Relaxed surfaces of NiMg4O6H2 (P-3)

Miller indices refer to the conventional cell with roughly a = 5.2 Å, c = 14.4 Å. A slab's termination, or an adsorbate's site, needn't be the most stable one. Unless it was free, the lattice is the bulk crystal's, which may come from another functional.

A (0001) slab (6 H, 12 Mg, 3 Ni and 18 O atoms, net moment 6 μB), relaxed in r2SCAN+rVV10+U:
39
Lattice="5.1995 0 0 -2.5998 4.5029 0 0 0 27.9276" pbc="T T F"
H 0.866 1.501 7.155
H -1.733 3.002 7.155
H 0.867 4.502 7.155
O 3.466 0 8.109
O 0.866 1.501 8.109
O -1.733 3.002 8.109
Mg 1.733 0 9.162
Mg -0.867 1.501 9.162
Mg 1.734 3.002 9.162
O 0 0 10.377
O 2.6 1.501 10.377
O 0 3.002 10.377
Mg 3.466 0 11.586
Mg 0.866 1.501 11.586
Mg -1.733 3.002 11.586
O 1.733 0 12.763
O -0.867 1.501 12.763
O 1.733 3.002 12.763
Ni 0 0 13.964
Ni 2.6 1.501 13.964
Ni 0 3.002 13.964
O 3.466 0 15.164
O 0.866 1.501 15.164
O -1.733 3.002 15.164
Mg 1.733 0 16.342
Mg -0.867 1.501 16.342
Mg 1.734 3.002 16.342
O 0 0 17.551
O 2.6 1.501 17.55
O 0 3.002 17.551
Mg 3.466 0 18.766
Mg 0.866 1.501 18.766
Mg -1.733 3.002 18.766
O 1.733 0 19.819
O -0.867 1.501 19.819
O 1.733 3.002 19.819
H 1.733 0.001 20.773
H 4.332 1.501 20.773
H 1.734 3.002 20.773
